Relaxed crystal structures

TiNbMo2 (Fm-3m), relaxed in r2SCAN:
{"group": "Fm-3m", "cell": {"a": 6.373}, "sites": [["Mo", "8c", 0.25, 0.25, 0.25], ["Ti", "4a", 0, 0, 0], ["Nb", "4b", 0.5, 0.5, 0.5]]}

HfTiRe2 (Fm-3m), relaxed in PBE:
{"group": "Fm-3m", "cell": {"a": 6.403}, "sites": [["Re", "8c", 0.25, 0.25, 0.25], ["Ti", "4a", 0, 0, 0], ["Hf", "4b", 0.5, 0.5, 0.5]]}

TiVOs2 (Fm-3m), relaxed in PBE:
{"group": "Fm-3m", "cell": {"a": 6.111}, "sites": [["Os", "8c", 0.25, 0.25, 0.25], ["Ti", "4a", 0, 0, 0], ["V", "4b", 0.5, 0.5, 0.5]]}

TiW2Re (Fm-3m), relaxed in PBE:
{"group": "Fm-3m", "cell": {"a": 6.297}, "sites": [["W", "8c", 0.25, 0.25, 0.25], ["Ti", "4a", 0, 0, 0], ["Re", "4b", 0.5, 0.5, 0.5]]}

TiV2Re (Fm-3m), relaxed in r2SCAN:
{"group": "Fm-3m", "cell": {"a": 6.115}, "sites": [["V", "8c", 0.25, 0.25, 0.25], ["Ti", "4a", 0, 0, 0], ["Re", "4b", 0.5, 0.5, 0.5]]}

ScTiRe2 (Fm-3m), relaxed in PBE:
{"group": "Fm-3m", "cell": {"a": 6.358}, "sites": [["Re", "8c", 0.25, 0.25, 0.25], ["Ti", "4a", 0, 0, 0], ["Sc", "4b", 0.5, 0.5, 0.5]]}

TiTa2Re (Fm-3m), relaxed in r2SCAN:
{"group": "Fm-3m", "cell": {"a": 6.433}, "sites": [["Ta", "8c", 0.25, 0.25, 0.25], ["Ti", "4a", 0, 0, 0], ["Re", "4b", 0.5, 0.5, 0.5]]}

TiNb2Re (F-43m), relaxed in r2SCAN:
{"group": "F-43m", "cell": {"a": 6.408}, "sites": [["Nb", "4a", 0, 0, 0], ["Nb", "4c", 0.25, 0.25, 0.25], ["Re", "4b", 0.5, 0.5, 0.5], ["Ti", "4d", 0.75, 0.75, 0.75]]}
